Relaxed structures from a DFT study of these cases:
- bis(ethylbenzene)molybdenum adsorbed on a full inhibitor layer of butanal (bound by butanal → C4H7O* + ½ H2; 5.9 per nm²) on bare Mo(110)
- the reaction Mo(PhEt)2 → C16H19Mo* + H* (by C-H scission; Mo(PhEt)2 = bis(ethylbenzene)molybdenum) at a full inhibitor layer of butanal (bound by butanal → C4H7O* + ½ H2; 5.9 per nm²) on bare Mo(110)
- the reaction [C4H7O]* + Mo(PhEt)2 → [C4H7O]Mo(PhEt)* + PhEt (Mo(PhEt)2 = bis(ethylbenzene)molybdenum) at a full inhibitor layer of butanal (bound by butanal → C4H7O* + ½ H2; 5.9 per nm²) on bare Mo(110)
- the reaction Mo(PhEt)2 → Mo(PhEt)* + PhEt* (Mo(PhEt)2 = bis(ethylbenzene)molybdenum) at a full inhibitor layer of butanal (bound by butanal → C4H7O* + ½ H2; 5.9 per nm²) on bare Mo(110)
- bis(ethylbenzene)molybdenum adsorbed on a full inhibitor layer of butanal (bound by butanal → C4H7O* + ½ H2; 5.9 per nm²), less one molecule per cell, on bare Mo(110)
- the reaction Mo(PhEt)2 → C16H19Mo* + H* (by C-H scission; Mo(PhEt)2 = bis(ethylbenzene)molybdenum) at a full inhibitor layer of butanal (bound by butanal → C4H7O* + ½ H2; 5.9 per nm²), less one molecule per cell, on bare Mo(110)
- the reaction [C4H7O]* + Mo(PhEt)2 → [C4H7O]Mo(PhEt)* + PhEt (Mo(PhEt)2 = bis(ethylbenzene)molybdenum) at a full inhibitor layer of butanal (bound by butanal → C4H7O* + ½ H2; 5.9 per nm²), less one molecule per cell, on bare Mo(110)
- the reaction Mo(PhEt)2 → Mo(PhEt)* + PhEt* (Mo(PhEt)2 = bis(ethylbenzene)molybdenum) at a full inhibitor layer of butanal (bound by butanal → C4H7O* + ½ H2; 5.9 per nm²), less one molecule per cell, on bare Mo(110)

They can include metastable forms and reference structures, such as a clean host or a free molecule. Learned potentials proposed many of the starting structures, and made any amorphous part.

A slab (C48H76Mo89O8), relaxed in r2SCAN+rVV10 with the first 44 atoms held:
221
Lattice="12.9631 0 0 -6.1003 11.8623 0 0 0 32.5" pbc="T T F"
Mo 6.482 0 6
Mo 9.15 0.539 6
Mo 11.819 1.078 6
Mo 1.525 1.618 6
Mo 4.194 2.157 6
Mo 6.863 2.696 6
Mo 9.532 3.235 6
Mo -0.762 3.774 6
Mo 1.906 4.314 6
Mo 4.575 4.853 6
Mo 7.244 5.392 6
Mo -3.05 5.931 6
Mo -0.381 6.47 6
Mo 2.288 7.01 6
Mo 4.957 7.549 6
Mo 7.625 8.088 6
Mo -2.669 8.627 6
Mo 0 9.166 6
Mo 2.669 9.706 6
Mo 5.338 10.245 6
Mo -4.957 10.784 6
Mo -2.288 11.323 6
Mo 0 0 8.223
Mo 2.669 0.539 8.223
Mo 5.338 1.078 8.223
Mo 8.007 1.618 8.223
Mo 10.676 2.157 8.223
Mo 0.381 2.696 8.223
Mo 3.05 3.235 8.223
Mo 5.719 3.774 8.223
Mo 8.388 4.314 8.223
Mo -1.906 4.853 8.223
Mo 0.763 5.392 8.223
Mo 3.431 5.931 8.223
Mo 6.1 6.47 8.223
Mo 8.769 7.01 8.223
Mo -1.525 7.549 8.223
Mo 1.144 8.088 8.223
Mo 3.813 8.627 8.223
Mo 6.482 9.166 8.223
Mo -3.813 9.706 8.223
Mo -1.144 10.245 8.223
Mo 1.525 10.784 8.223
Mo 4.194 11.323 8.223
Mo 11.811 1.072 10.444
Mo 1.527 1.593 10.413
Mo 4.181 2.165 10.422
Mo 9.545 3.238 10.382
Mo -3.041 5.93 10.45
Mo 7.627 8.086 10.438
Mo 5.309 10.237 10.428
Mo -4.962 10.771 10.394
Mo 9.124 0.523 10.481
Mo 6.869 2.695 10.504
Mo -0.746 3.768 10.461
Mo 1.899 4.297 10.45
Mo 4.603 4.858 10.49
Mo 7.256 5.397 10.506
Mo -0.357 6.453 10.481
Mo 2.286 7.03 10.451
Mo 4.962 7.55 10.47
Mo -2.66 8.618 10.469
Mo -0.014 9.168 10.476
Mo 2.662 9.718 10.464
Mo -2.29 11.315 10.459
Mo 0.36 11.858 10.48
Mo 10.628 2.145 12.537
Mo 3.453 5.885 12.547
Mo -0.048 0.095 12.554
Mo 2.667 0.533 12.552
Mo 8.001 1.719 12.608
Mo 2.981 3.151 12.554
Mo 6.487 9.155 12.555
Mo -3.805 9.72 12.585
Mo 5.23 1.058 12.669
Mo 0.386 2.689 12.689
Mo 5.606 3.807 12.701
Mo 8.514 4.308 12.678
Mo -1.922 4.766 12.653
Mo 0.805 5.409 12.685
Mo 6.255 6.559 12.719
Mo 8.754 7.059 12.655
Mo -1.495 7.582 12.708
Mo 1.17 7.953 12.736
Mo 3.727 8.639 12.697
Mo -1.162 10.193 12.716
Mo 1.526 10.698 12.678
Mo 4.248 11.366 12.73
H -2.633 6.291 13.619
O 7.247 0.465 14.07
O 3.911 4.285 14.066
O -0.29 4.31 14.163
O 3.986 7.107 14.17
O 3.07 10.455 14.244
O 10.51 0.92 14.32
O 6.331 5.128 14.266
O -4.071 8.565 14.283
C 11.716 0.268 14.522
C -0.074 1.156 14.534
C 2.729 7.653 14.497
C 7.696 9.174 14.544
H 6.805 2.901 14.645
C 7.637 4.774 14.636
H 1.94 5.693 14.635
H -0.418 10.626 14.612
C 6.029 0.801 14.659
C 7.811 3.333 14.685
C 1.589 6.747 14.694
C 6.536 8.336 14.699
C -1.016 11.59 14.654
H -0.465 2.142 14.816
H 6.86 7.286 14.812
C -1.531 8.284 14.932
H -2.042 9.25 14.971
H -4.501 11.755 14.962
H 1.843 1.59 15.223
H 7.78 10.037 15.203
H 2.82 8.396 15.288
H -0.519 8.472 15.272
H 5.577 11.354 15.285
C 1.122 0.786 15.384
C 4.031 4.35 15.43
H 8.08 5.421 15.397
H 6.106 1.487 15.496
C -0.037 4.135 15.491
H 8.725 1.635 15.633
H 4.584 8.801 15.57
C 3.046 10.697 15.581
H 3.388 2.431 15.696
H 1.017 3.951 15.709
H -3.25 7.136 15.662
H -2.748 10.828 15.71
H 3.571 0.69 15.787
C 8.597 2.702 15.816
H 4.396 5.308 15.775
C -1.992 11.61 15.808
H 9.607 3.109 15.858
C 5.624 8.714 15.856
C -2.251 7.405 15.999
H 1.063 10.158 15.956
H 3.982 11.05 15.987
H -2 4.328 16.149
H -1.712 6.468 16.138
C 1.02 6.964 16.095
C 3.731 3.319 16.212
H 0.052 6.493 16.2
H 5.918 9.704 16.224
H 0.875 8.033 16.258
C -0.972 4.131 16.437
C 2.006 10.483 16.386
H 5.531 6.708 16.654
C 0.911 0.594 16.881
H -4.32 8.95 16.891
C 5.747 7.72 17.004
H 6.857 2.496 17.105
C 7.872 2.903 17.146
H 2.101 5.376 17.114
H 2.943 6.925 17.098
H -5.979 11.73 17.098
H 5.606 0.361 17.25
C 1.959 6.455 17.183
C -1.284 11.476 17.151
C -2.377 8.114 17.329
H -0.832 10.49 17.261
H 1.829 0.236 17.352
H 0.639 1.537 17.354
H 7.778 3.962 17.39
H 6.757 7.718 17.423
C -3.51 8.922 17.61
C 3.847 3.249 17.701
H 5.047 7.958 17.81
H 11.683 1.829 17.943
C -0.665 3.914 17.881
H 5.61 4.476 17.901
C 2.069 10.65 17.873
H 9.838 0.169 18.013
H 4.321 2.294 17.956
H 8.387 2.404 17.972
H 0.411 3.745 18
H -1.982 11.608 17.978
H 2.841 3.183 18.142
H 4.114 5.343 18.241
H 1.57 6.68 18.182
H -0.498 7.415 18.156
H 4.2 10.335 18.186
H 1.313 11.377 18.19
C -1.353 8.058 18.317
H 1.757 9.704 18.341
C 4.622 4.385 18.354
H -0.89 4.836 18.434
C 3.425 11.068 18.425
C 11.514 2.752 18.496
H 10.442 2.941 18.474
H 9.496 4.653 18.548
H 7.283 5.793 18.631
C -3.598 9.695 18.797
H -4.466 10.316 18.978
H 4.755 4.2 19.422
C 9.269 5.322 19.365
C 8.016 5.979 19.406
Mo -3.266 7.547 19.439
H 6.52 9.33 19.426
H -1.162 2.586 19.537
C -1.417 8.844 19.499
H 3.384 11.17 19.51
C -2.54 9.669 19.738
H 5.683 7.041 19.79
H -0.615 8.793 20.227
H -1.787 5.043 20.377
C -2.743 5.55 20.391
C 7.702 6.896 20.438
C 6.254 9.014 20.435
C 6.322 7.495 20.551
H -2.602 10.258 20.646
H 5.246 9.374 20.652
H 6.945 9.498 21.129
C -3.036 6.47 21.423
C 8.689 7.159 21.429
H 5.907 7.189 21.519
H -2.298 6.676 22.19
H 8.476 7.873 22.218

A slab (C48H76Mo89O8), relaxed in r2SCAN+rVV10 with the first 44 atoms held:
221
Lattice="12.9631 0 0 -6.1003 11.8623 0 0 0 32.5" pbc="T T F"
Mo 6.482 0 6
Mo 9.15 0.539 6
Mo 11.819 1.078 6
Mo 1.525 1.618 6
Mo 4.194 2.157 6
Mo 6.863 2.696 6
Mo 9.532 3.235 6
Mo -0.762 3.774 6
Mo 1.906 4.314 6
Mo 4.575 4.853 6
Mo 7.244 5.392 6
Mo -3.05 5.931 6
Mo -0.381 6.47 6
Mo 2.288 7.01 6
Mo 4.957 7.549 6
Mo 7.625 8.088 6
Mo -2.669 8.627 6
Mo 0 9.166 6
Mo 2.669 9.706 6
Mo 5.338 10.245 6
Mo -4.957 10.784 6
Mo -2.288 11.323 6
Mo 0 0 8.223
Mo 2.669 0.539 8.223
Mo 5.338 1.078 8.223
Mo 8.007 1.618 8.223
Mo 10.676 2.157 8.223
Mo 0.381 2.696 8.223
Mo 3.05 3.235 8.223
Mo 5.719 3.774 8.223
Mo 8.388 4.314 8.223
Mo -1.906 4.853 8.223
Mo 0.763 5.392 8.223
Mo 3.431 5.931 8.223
Mo 6.1 6.47 8.223
Mo 8.769 7.01 8.223
Mo -1.525 7.549 8.223
Mo 1.144 8.088 8.223
Mo 3.813 8.627 8.223
Mo 6.482 9.166 8.223
Mo -3.813 9.706 8.223
Mo -1.144 10.245 8.223
Mo 1.525 10.784 8.223
Mo 4.194 11.323 8.223
Mo 11.818 1.068 10.446
Mo 1.516 1.588 10.409
Mo 4.178 2.166 10.429
Mo 9.542 3.241 10.39
Mo 2.294 7.025 10.433
Mo 7.617 8.089 10.447
Mo -0.004 9.173 10.421
Mo 5.311 10.232 10.44
Mo -4.963 10.763 10.395
Mo -2.294 11.325 10.442
Mo 9.13 0.522 10.483
Mo 6.86 2.69 10.503
Mo -0.753 3.776 10.476
Mo 1.9 4.305 10.453
Mo 4.605 4.856 10.492
Mo 7.261 5.42 10.537
Mo -3.041 5.916 10.473
Mo -0.37 6.465 10.477
Mo 4.96 7.541 10.482
Mo -2.677 8.605 10.483
Mo 2.669 9.72 10.454
Mo 0.369 11.86 10.466
Mo 2.662 0.524 12.537
Mo 10.628 2.138 12.541
Mo 2.96 3.136 12.546
Mo -0.04 0.084 12.564
Mo 7.949 1.718 12.599
Mo 3.424 5.909 12.584
Mo -1.504 7.597 12.593
Mo 6.499 9.122 12.561
Mo -3.795 9.706 12.603
Mo -1.165 10.194 12.636
Mo 5.248 1.045 12.699
Mo 0.412 2.666 12.708
Mo 5.572 3.805 12.711
Mo 8.436 4.276 12.701
Mo -1.936 4.815 12.678
Mo 0.783 5.42 12.67
Mo 6.271 6.511 12.712
Mo 1.148 8.003 12.656
Mo 3.743 8.583 12.7
Mo 1.539 10.7 12.657
Mo 4.243 11.369 12.735
Mo 8.923 6.998 12.854
H 10.049 3.668 13.722
O 7.143 0.431 14.027
O 3.829 4.292 14.057
O -0.148 4.275 14.217
O 10.514 0.906 14.316
O 6.173 5.099 14.302
O 3.769 7.149 14.264
O 3.059 10.498 14.266
O -4.043 8.711 14.369
C 11.719 0.254 14.518
C 2.541 7.763 14.52
H -0.447 10.438 14.524
C -0.073 1.147 14.56
C 7.467 4.72 14.643
C 7.66 9.235 14.553
C -1.055 11.415 14.628
C 5.953 0.657 14.709
H 6.715 2.793 14.682
C 7.694 3.287 14.682
C -2.49 6.666 14.655
C 1.347 6.931 14.658
H -1.866 7.598 14.721
C 6.55 8.316 14.706
H -0.494 2.133 14.8
H -1.77 5.837 14.756
H 1.669 5.876 14.756
H 6.925 7.286 14.817
H -4.449 11.857 15.097
H 7.655 10.118 15.19
H 2.635 8.549 15.262
H 5.576 11.326 15.267
C 3.829 4.265 15.429
H 7.883 5.329 15.43
C 1.052 0.807 15.521
H 1.721 1.673 15.549
H 3.982 2.224 15.492
C 0.239 4.105 15.513
H 4.579 8.861 15.496
H 6.054 1.287 15.589
H 8.728 1.655 15.619
H 1.309 3.93 15.633
H -2.745 10.492 15.599
C 3.057 10.778 15.592
H 9.599 3.156 15.692
H 3.465 0.368 15.8
C 8.596 2.728 15.769
H 8.6 6.914 15.776
H 0.191 8.37 15.772
C 5.58 8.63 15.842
C -2.046 11.315 15.77
H 3.767 5.252 15.875
C 0.533 7.335 15.881
C -3.34 6.606 15.973
H -0.361 6.725 15.95
H 1.043 10.4 16.005
H 4.019 11.065 15.99
C 3.906 3.12 16.102
H 9.591 5.554 16.27
H 5.262 6.555 16.312
H -1.656 4.219 16.389
H 5.932 9.53 16.365
C 2.009 10.677 16.411
C -0.592 4.074 16.555
C 5.523 7.476 16.834
C 0.634 0.44 16.944
H -4.499 8.882 16.944
H 6.982 11.339 16.99
C -1.356 11.145 17.123
C 8.033 2.981 17.164
C 1.346 7.176 17.164
C -2.939 7.402 17.198
H 2.243 7.8 17.157
H -0.912 10.151 17.23
H 5.534 0.023 17.255
H 7.005 2.616 17.25
H 1.667 6.137 17.274
H 6.497 7.331 17.309
H -0.042 1.192 17.354
H 8.024 4.048 17.396
H 1.51 0.372 17.598
C 3.912 2.955 17.586
H 4.778 7.654 17.616
C -3.676 8.557 17.569
H -1.38 6.049 17.831
H 10.044 0.217 17.943
H 3.071 2.305 17.872
H 4.805 2.382 17.87
H 8.633 2.471 17.924
C 2.09 10.945 17.883
H -2.069 11.271 17.937
H 0.773 3.223 17.962
C -0.129 3.844 17.966
H 0.761 7.449 18.043
H 4.676 4.914 18.112
C -1.919 6.953 18.074
H 1.451 11.803 18.128
H 2.924 4.782 18.216
H 4.151 10.353 18.245
H 11.378 2.283 18.398
C 3.859 4.245 18.389
H 0.173 4.792 18.431
H 1.641 10.1 18.421
C 3.491 11.206 18.422
H 6.85 5.339 18.616
C -3.351 9.289 18.74
C -1.221 3.219 18.829
H 10.893 3.902 18.904
H -3.923 10.174 18.999
C -1.558 7.7 19.225
Mo 9.206 7.183 19.412
H 3.937 4.043 19.458
C 7.396 5.757 19.453
C -2.262 8.881 19.547
H 3.46 11.395 19.496
H 8.796 4.111 19.593
H 6.158 7.533 19.576
H -0.861 3.012 19.839
H -0.758 7.353 19.869
C 8.496 5.066 20.004
C 7.002 7.003 20
H -1.998 9.442 20.436
H 6.657 9.408 20.902
C 9.217 5.634 21.078
C 7.689 7.572 21.101
H 10.075 5.118 21.492
C 8.813 6.883 21.623
H -3.954 10.018 21.595
C 7.183 8.863 21.691
C -4.729 9.767 22.319
H -3.582 7.313 22.438
H 6.424 8.615 22.444
H -5.186 10.694 22.667
H -4.248 9.3 23.18

A slab (C32H56Mo88O8), relaxed in r2SCAN+rVV10 with the first 44 atoms held:
184
Lattice="12.9631 0 0 -6.1003 11.8623 0 0 0 27.5" pbc="T T F"
Mo 6.482 0 6
Mo 9.15 0.539 6
Mo 11.819 1.078 6
Mo 1.525 1.618 6
Mo 4.194 2.157 6
Mo 6.863 2.696 6
Mo 9.532 3.235 6
Mo -0.762 3.774 6
Mo 1.906 4.314 6
Mo 4.575 4.853 6
Mo 7.244 5.392 6
Mo -3.05 5.931 6
Mo -0.381 6.47 6
Mo 2.288 7.01 6
Mo 4.957 7.549 6
Mo 7.625 8.088 6
Mo -2.669 8.627 6
Mo 0 9.166 6
Mo 2.669 9.706 6
Mo 5.338 10.245 6
Mo -4.957 10.784 6
Mo -2.288 11.323 6
Mo 0 0 8.223
Mo 2.669 0.539 8.223
Mo 5.338 1.078 8.223
Mo 8.007 1.618 8.223
Mo 10.676 2.157 8.223
Mo 0.381 2.696 8.223
Mo 3.05 3.235 8.223
Mo 5.719 3.774 8.223
Mo 8.388 4.314 8.223
Mo -1.906 4.853 8.223
Mo 0.763 5.392 8.223
Mo 3.431 5.931 8.223
Mo 6.1 6.47 8.223
Mo 8.769 7.01 8.223
Mo -1.525 7.549 8.223
Mo 1.144 8.088 8.223
Mo 3.813 8.627 8.223
Mo 6.482 9.166 8.223
Mo -3.813 9.706 8.223
Mo -1.144 10.245 8.223
Mo 1.525 10.784 8.223
Mo 4.194 11.323 8.223
Mo 1.522 1.593 10.425
Mo 4.181 2.167 10.429
Mo 9.543 3.23 10.382
Mo 9.899 5.91 10.422
Mo 2.296 7.028 10.442
Mo -2.65 8.615 10.444
Mo 0.005 9.188 10.408
Mo -4.959 10.766 10.41
Mo 6.473 0.003 10.467
Mo 9.131 0.522 10.49
Mo 11.82 1.069 10.454
Mo 6.865 2.69 10.51
Mo -0.752 3.769 10.468
Mo 1.902 4.311 10.471
Mo 4.602 4.854 10.494
Mo 7.25 5.389 10.498
Mo -0.377 6.46 10.473
Mo 4.964 7.554 10.494
Mo 7.641 8.096 10.459
Mo 2.677 9.724 10.465
Mo 5.32 10.229 10.461
Mo -2.302 11.319 10.456
Mo 2.664 0.531 12.537
Mo 10.631 2.148 12.531
Mo -1.508 7.535 12.507
Mo -0.026 0.086 12.593
Mo 7.968 1.757 12.623
Mo 2.966 3.153 12.573
Mo -1.914 4.757 12.641
Mo 3.422 5.945 12.615
Mo 8.82 6.999 12.632
Mo 1.143 8.027 12.612
Mo 6.55 9.114 12.641
Mo -1.153 10.198 12.596
Mo 5.259 1.072 12.704
Mo 0.408 2.679 12.736
Mo 5.573 3.817 12.707
Mo 8.53 4.318 12.683
Mo 0.769 5.437 12.681
Mo 6.256 6.54 12.694
Mo 3.746 8.577 12.729
Mo -3.818 9.649 12.688
Mo 1.522 10.732 12.662
Mo 4.249 11.363 12.736
O 7.095 0.461 14.041
O 3.859 4.329 14.061
O -0.351 4.331 14.162
O 10.479 0.928 14.305
O 6.266 5.113 14.276
O 3.628 7.192 14.345
O 3.06 10.478 14.262
O -3.852 8.346 14.359
C 11.687 0.289 14.531
H -0.495 10.464 14.481
C -0.107 1.182 14.585
C 7.584 4.783 14.613
C 1.19 6.964 14.619
C 2.393 7.783 14.578
C 7.921 9.007 14.616
C -1.109 11.439 14.592
C 5.902 0.672 14.73
H 6.824 2.864 14.669
C 7.814 3.341 14.683
C 6.679 8.235 14.718
H -0.533 2.181 14.773
H 1.463 5.907 14.815
H 6.938 7.176 14.849
H 2.457 8.585 15.306
H -4.924 9.808 15.348
H -2.936 10.576 15.295
H 5.544 11.377 15.295
C 3.824 4.35 15.433
H 8.018 5.433 15.377
H -0.065 8.526 15.362
H 1.752 1.556 15.534
C -0.175 4.26 15.519
H -0.788 6.944 15.482
H 4.722 8.764 15.536
H -4.771 11.727 15.457
H 5.977 1.311 15.607
H 3.781 2.303 15.579
C 0.155 7.484 15.611
C 3.039 10.775 15.586
C 0.92 0.856 15.652
H 8.798 1.729 15.706
C -2.175 11.275 15.65
H 3.423 0.368 15.802
C 8.622 2.796 15.847
H 0.819 3.915 15.806
H 3.855 5.354 15.84
H 9.613 3.256 15.884
C 5.755 8.662 15.86
H 0.999 10.487 15.946
H -2.079 4.921 16.043
H 4.003 11.024 16.005
C 3.767 3.23 16.147
H 6.07 9.651 16.218
C -1.117 4.564 16.408
C 1.963 10.74 16.373
H 5.536 6.671 16.654
H -1.156 9.801 16.883
C 5.814 7.665 17.013
C -1.633 10.777 16.99
C 0.392 0.92 17.084
H 6.855 2.61 17.097
C 0.642 7.397 17.056
H 12.53 0.22 17.241
C 7.869 3.018 17.162
H 1.512 8.039 17.21
H 0.023 1.92 17.319
H 0.935 6.375 17.303
H 7.766 4.082 17.395
H 6.826 7.599 17.423
H -0.896 11.47 17.402
C 3.694 3.14 17.635
H -2.444 10.674 17.715
H 1.178 0.668 17.802
H -0.132 7.709 17.762
H 5.133 7.939 17.823
C 1.994 11.081 17.83
H 9.914 0.4 17.876
H 2.78 2.593 17.906
C -0.901 4.478 17.884
H 7.428 0.076 18.001
H 4.515 2.504 17.993
H 8.371 2.531 18
H 0.106 4.092 18.079
H 2.905 5.12 18.051
H 10.971 2.62 18.192
H 4.66 5.007 18.169
H -0.927 5.486 18.312
H 4.055 10.563 18.288
C 3.728 4.474 18.366
H 1.546 10.259 18.403
C 3.37 11.408 18.394
H 10.025 4.075 18.493
C 11.015 3.631 18.602
H 3.644 4.327 19.444
H 3.304 11.657 19.453
H -1.726 3.561 19.668

A slab (C32H56Mo88O8), relaxed in r2SCAN+rVV10 with the first 44 atoms held:
184
Lattice="12.9631 0 0 -6.1003 11.8623 0 0 0 27.5" pbc="T T F"
Mo 6.482 0 6
Mo 9.15 0.539 6
Mo 11.819 1.078 6
Mo 1.525 1.618 6
Mo 4.194 2.157 6
Mo 6.863 2.696 6
Mo 9.532 3.235 6
Mo -0.762 3.774 6
Mo 1.906 4.314 6
Mo 4.575 4.853 6
Mo 7.244 5.392 6
Mo -3.05 5.931 6
Mo -0.381 6.47 6
Mo 2.288 7.01 6
Mo 4.957 7.549 6
Mo 7.625 8.088 6
Mo -2.669 8.627 6
Mo 0 9.166 6
Mo 2.669 9.706 6
Mo 5.338 10.245 6
Mo -4.957 10.784 6
Mo -2.288 11.323 6
Mo 0 0 8.223
Mo 2.669 0.539 8.223
Mo 5.338 1.078 8.223
Mo 8.007 1.618 8.223
Mo 10.676 2.157 8.223
Mo 0.381 2.696 8.223
Mo 3.05 3.235 8.223
Mo 5.719 3.774 8.223
Mo 8.388 4.314 8.223
Mo -1.906 4.853 8.223
Mo 0.763 5.392 8.223
Mo 3.431 5.931 8.223
Mo 6.1 6.47 8.223
Mo 8.769 7.01 8.223
Mo -1.525 7.549 8.223
Mo 1.144 8.088 8.223
Mo 3.813 8.627 8.223
Mo 6.482 9.166 8.223
Mo -3.813 9.706 8.223
Mo -1.144 10.245 8.223
Mo 1.525 10.784 8.223
Mo 4.194 11.323 8.223
Mo 9.533 3.259 10.407
Mo 9.902 5.898 10.43
Mo 2.293 7.011 10.447
Mo 7.637 8.094 10.448
Mo -2.652 8.615 10.446
Mo -0.001 9.18 10.405
Mo 5.312 10.245 10.438
Mo -4.955 10.772 10.415
Mo 0.368 11.853 10.438
Mo 9.128 0.525 10.485
Mo 11.819 1.071 10.469
Mo 1.529 1.588 10.452
Mo 4.184 2.185 10.453
Mo 6.874 2.701 10.477
Mo -0.75 3.764 10.488
Mo 1.904 4.307 10.5
Mo 4.604 4.85 10.472
Mo 7.253 5.396 10.47
Mo -0.381 6.45 10.477
Mo 4.955 7.554 10.472
Mo 2.671 9.713 10.468
Mo -2.302 11.316 10.456
Mo 8 1.674 12.526
Mo 10.613 2.165 12.535
Mo -1.524 7.535 12.518
Mo 12.923 0.066 12.627
Mo 2.681 0.518 12.576
Mo 5.277 1.066 12.638
Mo 2.987 3.17 12.609
Mo -1.931 4.746 12.64
Mo 3.475 5.901 12.615
Mo 6.195 6.576 12.635
Mo 8.79 6.948 12.612
Mo 1.131 8.014 12.592
Mo 6.503 9.155 12.595
Mo -1.154 10.194 12.584
Mo 5.764 3.813 12.693
Mo 8.371 4.339 12.724
Mo 0.755 5.408 12.705
Mo 3.778 8.563 12.697
Mo -3.834 9.635 12.667
Mo 1.51 10.706 12.672
Mo 0.454 2.66 12.774
Mo 4.221 11.346 12.76
O 7.051 0.473 14.004
O 4.061 4.282 14.056
O -0.376 4.301 14.171
O 10.408 0.957 14.291
O 3.59 7.196 14.316
O -3.924 8.31 14.306
O 2.959 10.541 14.321
C 11.587 0.259 14.515
H -0.743 10.558 14.522
C -1.225 11.606 14.512
C 1.169 6.939 14.578
C 2.36 7.769 14.574
C 6.602 8.238 14.624
C 7.855 8.992 14.551
C 5.876 0.754 14.684
C -0.159 1.088 14.652
H 6.868 7.162 14.702
H -0.538 2.118 14.771
H 1.472 5.878 14.753
H -3.359 11.55 14.826
H 6.509 3.52 14.935
C 7.581 3.814 14.869
H 8.336 1.783 15.225
H -0.844 6.86 15.345
H 2.424 8.573 15.301
H -4.972 9.788 15.28
H 5.385 11.34 15.268
C 4.079 4.378 15.426
H -0.128 8.453 15.358
C -2.427 11.684 15.415
H 5.951 1.442 15.52
C -0.354 4.243 15.549
C 0.089 7.398 15.549
H 5.037 9.44 15.55
H 9.476 3.034 15.569
C 7.712 5.075 15.596
C 2.849 10.888 15.625
C 8.417 2.779 15.654
H 2.625 2.929 15.727
H -2.324 4.777 15.676
H 3.625 0.825 15.847
H 4.81 5.093 15.792
H 8.761 5.387 15.792
C 5.669 8.581 15.791
C 0.622 0.75 15.917
H 4.985 7.743 15.908
H -5.067 11.604 15.851
H 1.479 1.419 15.999
H 0.616 3.973 15.958
H 0.88 10.247 15.994
O 6.802 5.753 16.065
H -2.445 9.619 16.082
H 3.727 11.362 16.053
C 3.302 3.634 16.207
C -1.451 4.485 16.258
C 1.781 10.692 16.407
C -2.416 10.624 16.513
C 0.523 7.203 16.995
C 8.016 2.719 17.13
H 0.868 6.18 17.145
C 6.385 8.812 17.121
H 6.992 9.72 17.124
H -1.507 10.716 17.116
C -0.242 0.847 17.178
H -0.844 1.757 17.166
H 6.957 2.464 17.243
H 1.353 7.867 17.237
H -3.274 10.734 17.181
H 12.034 0.002 17.259
H 7.034 7.964 17.348
H 8.162 3.681 17.628
H 8.601 1.969 17.664
C 3.351 3.701 17.699
C -1.65 4.385 17.736
H -0.291 7.402 17.697
C 1.755 11.147 17.833
H 7.092 0.067 17.944
H 10.582 3.585 17.911
H 5.653 8.908 17.928
H 4.571 1.926 18.004
H 4.126 4.413 17.999
H 0.373 0.849 18.083
H 2.835 1.619 18.067
H 2.405 4.092 18.09
H -2.158 5.296 18.076
H 2.712 11.624 18.067
H 0.172 3.298 18.238
C 3.615 2.336 18.338
C -0.422 4.136 18.603
H 0.224 5.012 18.647
H 0.505 9.579 18.677
H 2.236 9.278 18.834
C 1.47 10.055 18.862
H 3.638 2.407 19.427
H -0.726 3.9 19.624
H 1.448 10.475 19.869
